Lu3NiGa2Ge3 (P-62m)

Lu3NiGa2Ge3 was built from Sc3NiGa2Al3 (P-62m; itself a constructed crystal) by replacing Sc by Lu, then replacing Al by Ge.

How was it computed?
VASP relaxed the cell in r2SCAN, with PBE PAW potentials (Ni, Ga_d, Ge_d, Lu), a 500 eV cutoff, Gaussian smearing of 0.1 eV. A copy was also relaxed with PBEsol (VASP) and the machine-learned potential PET-OMat-S.

Computing times, on virtual CPUs of a shared Intel Xeon server
Method | k-points | One run
r2SCAN (VASP) | 6×6×8 | 2.4 min on 12 CPUs
PBEsol (VASP) | 6×6×8 | 2.4 min on 4 CPUs
PET-OMat-S | n/a | under 1 s on 1 CPU
One run is the wall time to compute the 9-atom cell from scratch, at fixed geometry with those k-points, plus any analysis of its bands, orbitals and charges, which differs between methods.

The properties listed below are for a state with no moment on Ni. The density of states is a broadened average over interpolated bands, and can be 20% or more from the value at the Fermi level itself.

What does the calculation predict?
Property | Method and value
Formation energy (eV/atom) | r2SCAN gives −0.587, PBEsol gives −0.609, PET-OMat-S gives −0.569
Volume per atom (Å³) | r2SCAN gives 18.36, PBEsol gives 17.95, PET-OMat-S gives 18.70
Bulk modulus (GPa) | PET-OMat-S gives 76
Density of states at E_F (states/eV per atom) | r2SCAN gives 0.45, PBEsol gives 0.47

It has no band gap in r2SCAN.

What is known of its stability?
At 0 K, PET-OMat-S finds no imaginary vibration in a supercell of 72 atoms.

Where are the atoms?
data_Lu3NiGa2Ge3
_symmetry_space_group_name_H-M 'P-62m'
_symmetry_Int_Tables_number 189
_cell_length_a 6.873
_cell_length_b 6.873
_cell_length_c 4.039
_cell_angle_alpha 90
_cell_angle_beta 90
_cell_angle_gamma 120
loop_
_atom_site_label
_atom_site_fract_x
_atom_site_fract_y
_atom_site_fract_z
Ge1 0 0.7542 0.5
Lu1 0 0.3884 0
Ni1 0 0 0
Ga1 0.3333 0.6667 0.5